Relaxed structures: P-421c Pd4Se(001) on P42/mnm MgSb2O6(001)

4 cells of Pd4Se(001) on 5 of MgSb2O6(001), with [010] along [120]; the film is strained by −1.1% and −1.1% in the plane and +1.7% along its normal. The learned potential PET-MAD placed the film on the substrate, for up to three pairs of terminations. DFT then relaxed up to 6 Å on each side of the interface, with the rest of the substrate held and the rest of the film rigid, and the same atoms of each slab alone.

The interface (20 Mg, 120 O, 80 Pd, 40 Sb and 20 Se atoms), relaxed in r2SCAN+rVV10:
280
Lattice="4.6503 9.3006 0 -9.3006 4.6503 0 0 0 46.08" pbc="T T F"
O -5.927 3.37 6.937
O -1.277 3.37 6.937
O -8.02 5.928 6.94
O -3.37 5.928 6.94
O 1.28 5.928 6.94
O -5.927 8.02 6.937
O -1.277 8.02 6.937
O 3.373 8.02 6.937
O -3.37 10.578 6.94
O 1.28 10.578 6.94
Sb 0 0 7.376
Sb -4.65 4.65 7.376
Sb 0 4.65 7.376
Sb -4.65 9.3 7.376
Sb 0 9.3 7.376
Mg -2.326 2.324 8.551
Mg -6.976 6.974 8.551
Mg -2.326 6.974 8.551
Mg 2.325 6.974 8.551
Mg -2.326 11.624 8.551
O -0.915 0.913 8.852
O -3.736 3.735 8.852
O 0.914 3.735 8.852
O -5.565 5.564 8.852
O -0.915 5.564 8.852
O -3.736 8.385 8.852
O 0.914 8.385 8.852
O -5.565 10.214 8.852
O -0.915 10.214 8.852
O -3.736 13.035 8.852
O -6.056 3.246 10.348
O -1.405 3.246 10.348
O -7.896 6.054 10.349
O -3.246 6.054 10.349
O 1.405 6.054 10.349
O -6.056 7.896 10.348
O -1.405 7.896 10.348
O 3.245 7.897 10.348
O -3.246 10.704 10.349
O 1.405 10.704 10.349
Sb -9.299 4.649 10.388
Sb -4.649 4.649 10.388
Sb 0.001 4.649 10.388
Sb -4.649 9.299 10.388
Sb 0.001 9.299 10.388
Sb -2.325 2.325 11.847
Sb -6.975 6.975 11.847
Sb -2.325 6.975 11.847
Sb 2.326 6.975 11.847
Sb -2.325 11.625 11.847
O -0.921 0.924 11.853
O -3.727 3.727 11.854
O 0.923 3.727 11.854
O -5.572 5.574 11.853
O -0.921 5.574 11.853
O -3.727 8.378 11.854
O 0.923 8.378 11.854
O -5.572 10.225 11.853
O -0.921 10.225 11.853
O -3.727 13.028 11.854
Mg 0 0 13.416
O -6.087 3.213 13.416
O -1.437 3.213 13.416
Mg -4.65 4.65 13.416
Mg 0 4.65 13.416
O -7.864 6.087 13.416
O -3.213 6.087 13.416
O 1.437 6.087 13.416
O -6.087 7.864 13.416
O -1.437 7.864 13.416
O 3.213 7.864 13.416
Mg -4.65 9.301 13.416
Mg 0 9.301 13.416
O -3.213 10.737 13.416
O 1.437 10.737 13.416
O -0.921 0.921 15.002
Sb -2.325 2.325 14.967
O -3.729 3.729 15.002
O 0.921 3.729 15.002
O -5.571 5.571 15.002
O -0.921 5.571 15.002
Sb -6.975 6.975 14.967
Sb -2.325 6.975 14.967
Sb 2.325 6.975 14.967
O -3.729 8.38 15.002
O 0.921 8.38 15.002
O -5.571 10.221 15.002
O -0.921 10.221 15.002
Sb -2.325 11.626 14.967
O -3.729 13.03 15.002
Sb 0 0 16.493
O -6.055 3.246 16.458
O -1.404 3.246 16.458
Sb -4.65 4.65 16.493
Sb 0 4.65 16.493
O -7.896 6.055 16.458
O -3.246 6.055 16.458
O 1.404 6.055 16.458
O -6.055 7.896 16.458
O -1.404 7.896 16.458
O 3.246 7.896 16.458
Sb -4.65 9.301 16.493
Sb 0 9.301 16.493
O -3.246 10.705 16.458
O 1.404 10.705 16.458
O -0.888 0.888 18.043
Mg -2.325 2.325 18.043
O -3.762 3.762 18.043
O 0.888 3.762 18.043
O -5.539 5.539 18.043
O -0.888 5.539 18.043
Mg -6.975 6.975 18.043
Mg -2.325 6.975 18.043
Mg 2.325 6.975 18.043
O -3.762 8.412 18.043
O 0.888 8.412 18.043
O -5.539 10.189 18.043
O -0.888 10.189 18.043
Mg -2.325 11.626 18.043
O -3.762 13.063 18.043
O -6.025 3.23 19.611
O -1.41 3.249 19.647
Sb -4.643 4.647 19.605
Sb -0.018 4.644 19.614
O -3.237 6.044 19.625
O 1.383 6.04 19.587
O -7.931 6.07 19.609
O -6.063 7.896 19.603
O -1.393 7.896 19.621
O 3.243 7.886 19.596
Sb -4.657 9.29 19.582
Sb 0.011 9.302 19.607
Sb 4.632 9.296 19.6
O -3.258 10.705 19.619
O 1.407 10.709 19.652
O -0.904 0.926 21.107
Sb -2.311 2.325 21.142
O -3.715 3.736 21.121
O 0.924 3.775 21.12
O -5.601 5.577 21.071
O -0.911 5.576 21.14
Sb 2.302 6.933 21.051
Sb -7.006 6.991 21.072
Sb -2.316 6.976 21.095
O -3.722 8.377 21.056
O 0.906 8.367 21.099
O -5.578 10.197 21.066
O -0.941 10.214 21.099
Sb -2.321 11.626 21.074
O -3.678 13.056 21.07
O 3.368 7.869 22.405
O -6.069 3.236 22.596
O -7.911 6.135 22.647
O -3.259 6.069 22.614
O -6.076 7.908 22.578
O 1.496 6.221 22.712
O -1.553 7.926 22.671
Mg -4.613 9.283 22.669
O 1.414 10.686 22.663
O -3.224 10.75 22.677
O -1.373 3.098 22.763
Mg -9.186 4.595 22.777
Mg -4.71 4.702 22.758
Mg -0.121 9.332 22.805
Mg 0.045 4.728 22.932
Sb 2.316 7.616 24.002
Sb -6.899 7.003 24.122
Sb -2.27 11.675 24.142
Sb -2.474 6.977 24.163
Sb -2.335 2.126 24.253
O -3.643 3.767 24.312
O -5.669 5.577 24.328
O -3.82 8.419 24.298
O 1.1 3.74 24.448
O -0.98 5.746 24.449
O 0.673 8.363 24.393
O -0.809 10.497 24.429
O -3.566 13.03 24.402
O 3.296 9.274 24.502
O -5.854 10.827 24.693
Pd -5.166 7.88 25.872
Se -3.868 4.154 26.123
Se -8.564 6.052 26.289
Se -1.345 8.321 26.34
Se -6.059 10.03 26.347
Pd -0.251 6.162 26.446
Pd -7.613 3.869 26.549
Pd 1.102 3.925 26.692
Pd -3.157 6.386 26.693
Pd 3.311 9.011 26.743
Pd -1.443 10.885 26.656
Pd -3.241 1.912 26.809
Pd -1.86 4.167 27.67
Pd -6.612 6.474 27.685
Pd -4.388 11.09 27.665
Pd 0.451 8.813 27.817
Pd 2.064 6.585 28.008
Pd -2.853 8.841 28.118
Pd -5.134 4.149 28.174
Pd -0.436 1.999 28.278
Se 0.134 5.12 28.714
Se -2.35 11.953 28.676
Se -4.644 7.322 28.772
Se 2.433 9.685 28.855
Pd -7.937 4.794 29.511
Pd -1.024 7.126 29.544
Pd -3.311 2.466 29.587
Pd -5.588 9.424 29.621
Pd -3.291 5.529 29.698
Pd -0.968 10.216 29.734
Pd 1.421 3.276 29.756
Pd 3.734 7.876 29.768
Pd -1.095 4.136 30.727
Pd -5.653 3.65 30.813
Pd 1.332 6.002 30.761
Pd -5.747 6.423 30.788
Pd -3.314 8.303 30.827
Pd 1.211 8.756 30.791
Pd -3.42 11.092 30.765
Pd -0.995 1.342 30.871
Se -3.38 3.894 31.654
Se -8.03 6.22 31.654
Se -1.054 8.545 31.654
Se -5.705 10.87 31.654
Pd -3.156 1.626 32.548
Pd 1.051 3.838 32.55
Pd -7.806 3.951 32.548
Pd -3.599 6.163 32.55
Pd -0.831 6.276 32.548
Pd 3.376 8.488 32.55
Pd -5.481 8.601 32.548
Pd -1.274 10.813 32.55
Pd -0.267 1.587 33.645
Pd -4.917 3.912 33.645
Pd -1.84 3.877 33.644
Pd -6.49 6.202 33.644
Pd 2.059 6.237 33.645
Pd 0.485 8.527 33.644
Pd -2.592 8.562 33.645
Pd -4.165 10.852 33.644
Se 0.108 5.056 34.519
Se -4.542 7.381 34.519
Se 2.434 9.706 34.519
Se -2.217 12.031 34.519
Pd -3.389 2.369 35.419
Pd 1.283 3.095 35.424
Pd -8.039 4.694 35.419
Pd -3.367 5.42 35.424
Pd -1.064 7.019 35.419
Pd 3.608 7.745 35.424
Pd -5.714 9.344 35.419
Pd -1.042 10.07 35.424
Pd -1.007 1.319 36.478
Pd -5.657 3.644 36.478
Pd -1.098 4.148 36.478
Pd 1.318 5.969 36.478
Pd -5.748 6.473 36.478
Pd -3.332 8.294 36.478
Pd 1.227 8.798 36.478
Pd -3.423 11.123 36.478
Se -3.38 3.89 37.468
Se -8.03 6.215 37.468
Se -1.054 8.54 37.468
Se -5.705 10.865 37.468
Pd -3.101 1.626 38.321
Pd 0.997 3.833 38.321
Pd -7.751 3.951 38.321
Pd -3.654 6.158 38.321
Pd -0.776 6.277 38.321
Pd 3.322 8.483 38.321
Pd -5.426 8.602 38.321
Pd -1.329 10.808 38.321
Pd -0.424 1.529 39.172
Pd -5.075 3.854 39.172
Pd -1.68 3.931 39.168
Pd 1.901 6.179 39.172
Pd -6.331 6.256 39.168
Pd -2.749 8.504 39.172
Pd 0.645 8.581 39.168
Pd -4.005 10.906 39.168

The strained slab of P-421c Pd4Se(001) alone (80 Pd and 20 Se atoms), relaxed in r2SCAN+rVV10:
100
Lattice="4.6503 9.3006 0 -9.3006 4.6503 0 0 0 26.88" pbc="T T F"
Se -3.452 3.773 6.834
Se -8.108 6.094 6.833
Se -1.134 8.419 6.834
Se -5.779 10.746 6.834
Pd 0.996 3.667 7.827
Pd -3.656 5.995 7.827
Pd -0.918 6.198 7.826
Pd 3.32 8.319 7.827
Pd -5.567 8.524 7.826
Pd -1.333 10.643 7.826
Pd 1.405 10.851 7.827
Pd -3.243 13.173 7.826
Pd -0.345 1.453 8.74
Pd -4.995 3.778 8.737
Pd -1.905 3.765 8.735
Pd -6.556 6.09 8.732
Pd 1.981 6.103 8.739
Pd -2.67 8.428 8.742
Pd 0.419 8.416 8.732
Pd -4.231 10.741 8.735
Se 0.037 4.931 9.686
Se -4.615 7.256 9.687
Se 2.36 9.582 9.686
Se -2.288 11.908 9.687
Pd -3.473 2.248 10.591
Pd 1.227 2.968 10.592
Pd -8.123 4.573 10.59
Pd -3.424 5.293 10.592
Pd -1.148 6.897 10.591
Pd 3.552 7.62 10.592
Pd -5.798 9.223 10.591
Pd -1.098 9.944 10.592
Pd -1.078 1.224 11.661
Pd -5.728 3.549 11.662
Pd -1.17 3.99 11.663
Pd 1.248 5.874 11.661
Pd -5.82 6.315 11.664
Pd -3.403 8.199 11.661
Pd 1.155 8.64 11.663
Pd -3.495 10.965 11.663
Se -3.45 3.77 12.554
Se -8.1 6.095 12.554
Se -1.125 8.42 12.554
Se -5.775 10.745 12.554
Pd 0.981 3.713 13.45
Pd -3.67 6.038 13.45
Pd -0.901 6.152 13.449
Pd 3.306 8.364 13.45
Pd -5.551 8.477 13.449
Pd -1.345 10.689 13.45
Pd 1.424 10.802 13.449
Pd -3.226 13.127 13.449
Pd -0.337 1.463 14.545
Pd -4.987 3.788 14.545
Pd -1.91 3.752 14.545
Pd -6.561 6.077 14.545
Pd 1.988 6.113 14.545
Pd -2.662 8.438 14.545
Pd 0.415 8.403 14.545
Pd -4.236 10.728 14.545
Se 0.038 4.931 15.419
Se -4.612 7.257 15.419
Se 2.363 9.582 15.419
Se -2.287 11.907 15.419
Pd -3.459 2.244 16.32
Pd 1.212 2.971 16.325
Pd -8.11 4.569 16.32
Pd -3.438 5.296 16.325
Pd -1.134 6.895 16.32
Pd 3.538 7.621 16.325
Pd -5.784 9.22 16.32
Pd -1.113 9.946 16.325
Pd -1.078 1.195 17.378
Pd -5.728 3.52 17.378
Pd -1.169 4.024 17.378
Pd 1.247 5.845 17.378
Pd -5.819 6.349 17.378
Pd -3.403 8.17 17.378
Pd 1.156 8.674 17.378
Pd -3.494 10.999 17.378
Se -3.45 3.766 18.368
Se -8.101 6.091 18.368
Se -1.125 8.416 18.368
Se -5.775 10.741 18.368
Pd 0.926 3.708 19.221
Pd -3.724 6.033 19.221
Pd -0.847 6.152 19.221
Pd 3.251 8.358 19.221
Pd -5.497 8.477 19.221
Pd -1.399 10.684 19.221
Pd 1.479 10.803 19.221
Pd -3.172 13.128 19.221
Pd -0.495 1.404 20.073
Pd -5.145 3.729 20.073
Pd -1.751 3.807 20.069
Pd -6.401 6.132 20.069
Pd 1.83 6.055 20.073
Pd -2.82 8.38 20.073
Pd 0.574 8.457 20.069
Pd -4.076 10.782 20.069
